Relaxed structures from a DFT study of H on N's site at the perfect basal screw dislocation in GaN (P63mc)

They can include metastable forms and reference structures, such as a clean host or a free molecule. Learned potentials proposed many of the starting structures, and made any amorphous part.

The defect in the dipole's cell (Ga288HN287), relaxed in r2SCAN:
576
Lattice="16.6421 -15.5336 1.5917 16.5744 15.5336 -1.592 0 0 12.7345" pbc="T T T"
Ga 10.363 8.082 -0.601
Ga 21.435 8.073 -0.58
N 12.204 7.454 -0.457
N 21.437 10.028 -0.538
Ga 12.201 10.674 -0.476
N 21.477 4.829 -0.428
Ga 12.219 5.503 -0.392
N 17.733 7.453 -0.418
Ga 15.895 8.09 -0.394
N 15.894 10.041 -0.406
Ga 17.736 10.67 -0.416
N 15.899 4.865 -0.285
Ga 17.738 5.503 -0.302
N 17.727 12.622 -0.348
Ga 15.888 13.261 -0.319
N 12.194 2.271 -0.144
Ga 15.858 2.916 -0.073
N 17.666 2.264 -0.002
N 26.103 2.28 0.029
Ga 21.41 2.861 -0.015
Ga 29.764 2.92 0.065
N 15.897 -0.322 0.198
Ga 12.229 0.325 0.204
Ga 17.726 0.319 0.22
N 3.863 2.267 0.188
Ga 15.915 -2.268 0.337
N 12.242 -2.9 0.387
N 17.75 -2.915 0.397
N 21.4 -0.37 0.388
N 10.417 -0.315 0.377
Ga 24.421 3.055 0.368
Ga 26.123 5.572 0.419
Ga 10.406 -2.258 0.509
Ga 21.429 -2.294 0.534
N 10.412 -5.464 0.584
Ga 7.609 2.903 0.565
N 7.615 4.852 0.624
Ga 23.302 -4.86 0.738
Ga 23.207 0.311 0.719
N 24.304 4.926 0.663
Ga 24.211 8.095 0.735
N 23.283 -2.905 0.787
N 22.954 2.158 0.808
Ga 6.699 -4.851 0.864
N 6.685 -2.897 0.921
N 27.005 -5.499 0.974
Ga 9.444 5.49 0.985
N 9.43 7.444 0.978
N 20.499 7.435 1.035
Ga 4.849 -2.278 1.139
Ga 27.001 -2.26 1.082
Ga 13.132 8.09 1.14
N 13.129 10.041 1.121
Ga 20.502 10.668 1.072
N 28.836 -2.907 1.2
N 26.996 -0.304 1.205
N 13.147 4.864 1.225
Ga 20.505 5.481 1.156
N 14.972 7.456 1.202
Ga 18.662 8.08 1.162
N 18.662 10.033 1.166
Ga 14.97 10.674 1.188
Ga 18.653 13.258 1.25
Ga 6.64 0.346 1.29
N 9.387 2.254 1.264
N 18.663 4.861 1.297
Ga 14.984 5.505 1.295
N 14.962 12.625 1.261
N 4.834 -0.327 1.363
N 32.528 -0.322 1.416
Ga 1.145 0.32 1.446
Ga 28.832 0.322 1.362
Ga 13.125 2.917 1.442
N 14.951 2.276 1.54
N 15.015 -13.266 1.649
N 20.359 2.246 1.635
N 28.833 2.273 1.634
Ga 18.582 2.912 1.565
Ga 18.687 -12.618 1.715
Ga 27.023 2.95 1.696
N 13.158 -0.314 1.813
N 18.649 -0.336 1.848
Ga 14.983 0.327 1.77
Ga 4.795 2.921 1.823
N 13.2 -10.666 1.867
N 18.705 -10.668 1.884
Ga 15.033 -10.026 1.854
N 14.998 -2.905 1.94
Ga 20.47 0.324 1.911
Ga 20.539 -10.026 1.995
N 15.016 -8.078 1.959
Ga 13.182 -7.429 1.993
Ga 18.695 -7.444 2.012
N 13.172 -5.484 2.037
N 18.691 -5.496 2.03
Ga 15.009 -4.851 1.99
Ga 13.163 -2.26 1.959
Ga 18.668 -2.278 1.986
Ga 9.437 0.324 1.96
N 6.585 2.236 2.018
N 27.026 4.887 1.974
N 20.534 -8.078 2.119
N 9.494 -8.032 2.11
Ga 20.529 -4.868 2.134
N 9.46 -2.891 2.136
N 20.509 -2.918 2.129
Ga 9.474 -4.839 2.192
Ga 6.664 5.486 2.206
Ga 24.234 -7.451 2.342
N 24.237 -5.492 2.348
Ga 23.277 5.502 2.309
N 23.268 7.458 2.333
N 7.639 -5.487 2.427
Ga 24.238 -2.281 2.383
N 24.244 -0.297 2.373
Ga 7.633 -2.256 2.506
Ga 26.077 -4.861 2.555
N 26.066 -2.906 2.644
N 10.389 4.855 2.617
Ga 10.363 8.083 2.583
Ga 21.431 8.08 2.604
N 21.434 10.034 2.646
N 3.916 -2.912 2.73
N 7.678 -0.315 2.734
N 12.204 7.455 2.726
Ga 12.203 10.674 2.708
Ga 29.766 -2.27 2.812
Ga 26.055 0.352 2.8
N 21.462 4.848 2.753
Ga 12.22 5.504 2.791
N 17.738 7.451 2.768
Ga 15.899 8.088 2.791
N 15.895 10.04 2.778
Ga 17.737 10.671 2.768
N 17.727 12.623 2.835
N 29.766 -0.319 2.942
Ga 10.373 2.911 2.856
N 15.911 4.865 2.902
Ga 17.752 5.501 2.89
Ga 15.889 13.261 2.865
N 2.072 -0.325 3.014
Ga 3.898 0.332 3.003
Ga 31.603 0.318 3.021
N 12.194 2.271 3.04
Ga 15.881 2.916 3.121
Ga 21.332 2.929 3.111
N 17.705 2.273 3.202
N 26.03 2.291 3.216
Ga 29.775 2.921 3.238
N 17.766 -13.267 3.28
Ga 15.941 -12.621 3.258
N 15.95 -10.671 3.433
N 15.908 -0.318 3.382
Ga 12.229 0.326 3.388
Ga 17.737 0.326 3.409
N 3.862 2.267 3.37
H 22.892 2.257 3.362
Ga 12.284 -10.01 3.48
Ga 17.783 -10.029 3.48
Ga 15.917 -2.265 3.521
N 21.468 -10.662 3.588
N 12.255 -8.063 3.585
N 17.773 -8.081 3.591
Ga 15.937 -7.439 3.555
N 15.93 -5.492 3.583
Ga 17.767 -4.856 3.614
Ga 12.249 -4.845 3.635
N 12.241 -2.901 3.57
N 17.753 -2.909 3.583
N 10.417 -0.314 3.561
N 21.446 -0.323 3.585
Ga 26.086 5.543 3.603
Ga 10.419 -7.41 3.702
Ga 21.466 -7.446 3.729
N 21.47 -5.491 3.741
Ga 10.405 -2.258 3.693
Ga 21.427 -2.299 3.724
Ga 7.609 2.903 3.748
N 10.409 -5.468 3.769
N 7.615 4.852 3.806
N 24.245 4.95 3.833
N 23.302 -8.093 3.908
Ga 23.305 -4.851 3.926
Ga 23.281 0.064 3.95
Ga 24.208 8.091 3.92
Ga 6.698 -4.851 4.048
N 23.292 -2.877 3.974
Ga 24.351 3.01 4
N 6.685 -2.896 4.104
N 27.005 -5.497 4.159
Ga 9.444 5.49 4.168
N 9.429 7.444 4.161
N 20.507 7.44 4.224
Ga 4.849 -2.278 4.323
Ga 27 -2.26 4.268
Ga 13.133 8.089 4.323
Ga 18.667 8.082 4.348
N 13.13 10.039 4.304
Ga 20.502 10.671 4.257
N 28.836 -2.907 4.383
N 27.001 -0.307 4.388
N 9.387 2.254 4.447
N 13.149 4.864 4.407
Ga 20.527 5.489 4.38
N 14.973 7.455 4.384
N 18.663 10.034 4.351
Ga 14.971 10.673 4.372
N 14.963 12.624 4.444
Ga 18.653 13.259 4.434
N 4.833 -0.327 4.546
Ga 6.639 0.346 4.474
Ga 28.843 0.318 4.546
N 18.689 4.856 4.488
Ga 14.986 5.504 4.477
N 32.527 -0.322 4.599
Ga 1.145 0.32 4.63
Ga 13.127 2.917 4.623
N 14.953 2.274 4.718
N 15.022 -13.267 4.827
N 20.532 2.275 4.837
N 28.863 2.267 4.803
Ga 18.675 2.907 4.762
Ga 18.686 -12.618 4.897
Ga 27.053 2.921 4.864
N 13.2 -10.666 5.046
Ga 15.032 -10.026 5.036
N 13.16 -0.314 4.995
N 18.676 -0.319 5.024
Ga 14.985 0.326 4.952
Ga 4.794 2.92 5.006
N 18.705 -10.668 5.066
N 15.016 -8.078 5.141
N 14.999 -2.904 5.122
Ga 13.163 -2.261 5.141
Ga 9.437 0.324 5.143
Ga 20.504 0.332 5.139
Ga 20.538 -10.026 5.178
Ga 13.18 -7.431 5.176
Ga 18.695 -7.445 5.194
N 13.171 -5.486 5.22
N 18.692 -5.497 5.212
Ga 15.009 -4.851 5.173
Ga 18.677 -2.27 5.171
N 6.585 2.235 5.201
N 27.021 4.871 5.15
N 20.534 -8.078 5.3
N 9.486 -8.047 5.295
Ga 20.53 -4.867 5.32
N 9.459 -2.892 5.32
N 20.513 -2.92 5.308
Ga 9.472 -4.84 5.376
Ga 6.664 5.484 5.389
Ga 24.234 -7.451 5.525
N 24.236 -5.492 5.53
Ga 23.293 5.525 5.535
N 23.275 7.473 5.533
N 7.637 -5.488 5.611
Ga 24.234 -2.276 5.615
N 24.232 -0.288 5.594
Ga 26.076 -4.861 5.741
Ga 7.633 -2.256 5.689
N 26.067 -2.904 5.832
N 10.389 4.854 5.8
Ga 10.363 8.082 5.767
Ga 21.435 8.085 5.796
N 21.435 10.038 5.831
N 3.916 -2.91 5.915
N 7.678 -0.315 5.917
N 17.738 7.449 5.949
N 12.204 7.454 5.909
Ga 12.204 10.669 5.893
Ga 29.766 -2.272 5.998
Ga 26.084 0.329 6.002
Ga 10.373 2.91 6.038
N 21.487 4.843 5.961
Ga 12.22 5.503 5.973
Ga 15.899 8.087 5.973
N 15.896 10.039 5.961
Ga 17.737 10.671 5.952
N 17.728 12.623 6.019
Ga 15.889 13.26 6.049
N 29.768 -0.321 6.13
N 15.912 4.863 6.082
Ga 17.752 5.498 6.071
N 2.072 -0.324 6.198
Ga 3.898 0.331 6.187
Ga 31.604 0.317 6.206
N 12.195 2.27 6.219
Ga 15.892 2.913 6.289
Ga 15.941 -12.622 6.441
N 17.72 2.27 6.357
Ga 29.777 2.916 6.427
Ga 24.414 3 6.38
N 17.766 -13.267 6.463
N 26.21 2.237 6.458
Ga 21.446 2.886 6.481
N 15.949 -10.672 6.614
N 15.912 -0.318 6.56
Ga 12.229 0.325 6.57
Ga 17.744 0.322 6.59
N 3.861 2.266 6.554
Ga 12.276 -10.017 6.658
Ga 17.782 -10.03 6.662
Ga 15.937 -7.44 6.738
Ga 15.919 -2.266 6.703
N 10.417 -0.315 6.743
N 21.467 -10.663 6.771
N 12.254 -8.068 6.767
N 17.773 -8.083 6.773
N 15.93 -5.493 6.765
Ga 17.768 -4.858 6.795
Ga 12.248 -4.846 6.817
N 12.241 -2.902 6.753
N 17.754 -2.911 6.759
N 21.421 -0.355 6.768
Ga 26.108 5.547 6.797
Ga 21.465 -7.45 6.912
Ga 10.418 -7.414 6.88
N 21.466 -5.5 6.923
Ga 10.406 -2.258 6.875
Ga 21.435 -2.284 6.914
Ga 7.609 2.902 6.931
N 10.409 -5.47 6.951
N 7.615 4.85 6.989
N 24.311 4.897 7.042
N 23.302 -8.096 7.091
Ga 23.301 -4.859 7.113
Ga 24.219 8.096 7.112
Ga 6.7 -4.852 7.234
N 23.284 -2.905 7.165
Ga 23.223 0.343 7.166
N 27.005 -5.498 7.342
N 6.685 -2.897 7.288
N 23.03 2.201 7.288
N 9.43 7.441 7.345
Ga 9.444 5.488 7.352
N 20.501 7.439 7.408
Ga 20.502 10.669 7.443
Ga 4.849 -2.279 7.507
Ga 27.005 -2.277 7.463
Ga 13.133 8.088 7.507
Ga 18.664 8.081 7.532
N 13.13 10.038 7.49
N 18.662 10.034 7.535
N 28.842 -2.915 7.569
N 27.014 -0.334 7.587
N 9.387 2.253 7.629
N 13.147 4.863 7.589
Ga 20.517 5.483 7.555
N 14.972 7.454 7.567
Ga 14.971 10.673 7.555
N 14.964 12.623 7.629
Ga 18.653 13.258 7.618
N 4.833 -0.327 7.73
Ga 6.639 0.346 7.658
Ga 28.844 0.317 7.737
N 18.671 4.861 7.673
Ga 14.984 5.503 7.658
N 32.528 -0.323 7.784
Ga 1.145 0.32 7.814
Ga 13.129 2.916 7.801
N 14.957 2.274 7.89
N 15.026 -13.268 8.012
N 28.884 2.265 8.01
Ga 18.612 2.91 7.957
Ga 27.077 2.936 8.041
Ga 18.685 -12.619 8.081
Ga 14.987 0.325 8.132
N 20.387 2.247 8.054
N 13.199 -10.669 8.227
N 18.704 -10.669 8.249
Ga 15.032 -10.028 8.217
N 13.161 -0.314 8.176
N 18.646 -0.338 8.213
Ga 4.794 2.919 8.19
N 15.016 -8.079 8.323
N 14.999 -2.906 8.303
Ga 13.164 -2.261 8.323
Ga 9.437 0.323 8.326
Ga 20.474 0.313 8.31
N 27.047 4.879 8.343
Ga 20.538 -10.028 8.362
Ga 13.181 -7.432 8.356
Ga 18.695 -7.447 8.377
N 13.171 -5.486 8.402
N 18.689 -5.501 8.395
Ga 15.009 -4.853 8.355
Ga 18.673 -2.28 8.355
N 6.585 2.235 8.385
N 20.533 -8.082 8.484
N 9.497 -8.042 8.482
Ga 20.528 -4.871 8.501
N 9.46 -2.891 8.503
N 20.507 -2.93 8.49
Ga 9.475 -4.839 8.559
Ga 6.664 5.482 8.573
Ga 24.234 -7.456 8.709
N 24.236 -5.502 8.714
Ga 23.29 5.487 8.67
N 23.277 7.446 8.71
N 7.641 -5.485 8.798
Ga 24.225 -2.259 8.783
N 24.238 -0.314 8.764
Ga 26.072 -4.864 8.926
Ga 7.634 -2.257 8.873
N 26.061 -2.915 9.019
N 10.388 4.853 8.983
Ga 10.363 8.08 8.951
Ga 21.438 8.075 8.976
N 21.437 10.031 9.014
N 3.916 -2.911 9.099
N 7.678 -0.315 9.101
N 21.483 4.828 9.131
N 12.204 7.453 9.093
N 17.733 7.452 9.134
N 15.894 10.04 9.146
Ga 12.201 10.672 9.075
Ga 17.737 10.67 9.136
Ga 29.767 -2.274 9.182
Ga 26.046 0.315 9.165
Ga 10.374 2.909 9.22
Ga 12.22 5.502 9.156
Ga 15.896 8.089 9.157
N 17.728 12.622 9.203
Ga 15.889 13.26 9.233
N 29.771 -0.324 9.319
N 15.901 4.865 9.267
Ga 17.742 5.502 9.255
N 2.072 -0.325 9.382
Ga 3.898 0.331 9.371
Ga 31.605 0.317 9.392
N 12.196 2.27 9.4
Ga 15.865 2.915 9.48
N 17.767 -13.268 9.648
Ga 15.942 -12.623 9.627
N 17.674 2.266 9.554
N 26.119 2.273 9.58
Ga 21.418 2.856 9.584
Ga 29.786 2.919 9.617
N 15.897 -0.322 9.747
N 3.861 2.266 9.739
N 15.949 -10.673 9.798
Ga 12.295 -10.012 9.845
Ga 17.782 -10.031 9.846
Ga 12.23 0.325 9.752
Ga 17.727 0.32 9.773
Ga 24.411 3.044 9.768
Ga 15.936 -7.442 9.921
N 15.927 -5.495 9.949
N 12.242 -2.901 9.936
N 17.749 -2.917 9.945
Ga 15.916 -2.268 9.887
N 21.409 -0.366 9.945
N 10.418 -0.315 9.926
N 21.466 -10.664 9.955
N 12.262 -8.064 9.952
N 17.773 -8.084 9.957
Ga 17.766 -4.862 9.979
Ga 12.251 -4.844 10
Ga 26.126 5.565 9.966
Ga 21.465 -7.453 10.095
Ga 10.427 -7.408 10.062
N 10.412 -5.467 10.135
N 21.465 -5.504 10.106
Ga 10.407 -2.258 10.059
Ga 21.432 -2.292 10.091
Ga 7.61 2.902 10.115
N 7.615 4.85 10.174
N 24.313 4.908 10.209
N 23.302 -8.099 10.276
Ga 23.301 -4.86 10.292
N 23.281 -2.91 10.343
Ga 23.223 0.314 10.303
Ga 24.215 8.09 10.287
Ga 6.699 -4.851 10.418
N 22.989 2.174 10.401
N 27.005 -5.501 10.527
N 6.685 -2.896 10.472
Ga 9.445 5.488 10.536
N 9.43 7.44 10.529
Ga 26.998 -2.266 10.638
N 20.501 7.432 10.588
Ga 20.503 10.667 10.624
Ga 4.849 -2.278 10.691
Ga 20.515 5.472 10.72
Ga 13.13 8.09 10.691
Ga 18.665 8.079 10.713
N 13.129 10.041 10.672
N 18.663 10.033 10.718
Ga 14.969 10.674 10.739
N 28.836 -2.91 10.752
N 27.001 -0.31 10.759
Ga 6.64 0.346 10.841
N 9.389 2.254 10.814
N 13.143 4.864 10.774
Ga 14.978 5.506 10.843
N 14.969 7.456 10.751
N 14.962 12.625 10.812
Ga 18.654 13.257 10.801
N 4.833 -0.327 10.914
Ga 28.835 0.319 10.915
N 18.667 4.859 10.852
N 32.529 -0.323 10.97
Ga 1.145 0.32 10.999
Ga 13.118 2.917 10.988
N 14.939 2.273 11.081
Ga 18.603 2.906 11.128
N 15.031 -13.269 11.204
N 20.378 2.242 11.216
N 28.849 2.27 11.182
Ga 27.049 2.95 11.218
Ga 18.685 -12.619 11.266
Ga 14.98 0.324 11.318
N 13.207 -10.666 11.418
N 18.703 -10.669 11.434
Ga 15.038 -10.026 11.404
N 13.155 -0.315 11.362
N 18.638 -0.341 11.394
Ga 4.795 2.92 11.374
Ga 20.538 -10.028 11.546
N 15.019 -8.078 11.509
Ga 13.185 -7.429 11.542
Ga 15.01 -4.853 11.54
N 14.998 -2.906 11.489
Ga 13.163 -2.261 11.508
Ga 18.67 -2.282 11.536
Ga 9.438 0.324 11.51
Ga 20.466 0.312 11.476
N 27.036 4.886 11.523
Ga 18.694 -7.448 11.561
N 13.172 -5.484 11.587
N 18.688 -5.502 11.579
N 6.586 2.235 11.569
N 20.533 -8.081 11.669
N 9.497 -8.035 11.662
Ga 20.527 -4.873 11.682
Ga 9.474 -4.839 11.742
N 9.46 -2.891 11.686
N 20.504 -2.933 11.674
Ga 6.665 5.485 11.757
Ga 24.235 -7.455 11.892
N 24.237 -5.501 11.897
N 24.231 -0.315 11.938
Ga 23.279 5.489 11.861
N 23.278 7.442 11.889
N 7.64 -5.49 11.98
Ga 24.223 -2.261 11.951
Ga 26.073 -4.86 12.107
Ga 7.634 -2.255 12.056
N 26.062 -2.907 12.199
N 10.388 4.854 12.169
N 3.917 -2.913 12.282
N 7.679 -0.314 12.284
Ga 26.036 0.319 12.346
Ga 29.765 -2.27 12.363
Ga 10.372 2.91 12.408
N 29.764 -0.318 12.498
N 2.073 -0.325 12.566
Ga 3.898 0.332 12.554
Ga 31.601 0.318 12.574
N 17.767 -13.268 12.834
Ga 15.943 -12.622 12.815
N 15.951 -10.672 12.986
Ga 12.293 -10.009 13.028
Ga 17.784 -10.029 13.032
N 21.467 -10.662 13.139
N 12.259 -8.063 13.136
N 17.774 -8.082 13.143
Ga 15.937 -7.44 13.106
N 15.928 -5.493 13.134
Ga 10.426 -7.403 13.247
Ga 17.766 -4.861 13.163
Ga 12.251 -4.843 13.185
Ga 21.465 -7.45 13.279
N 21.465 -5.498 13.291
N 23.302 -8.095 13.46
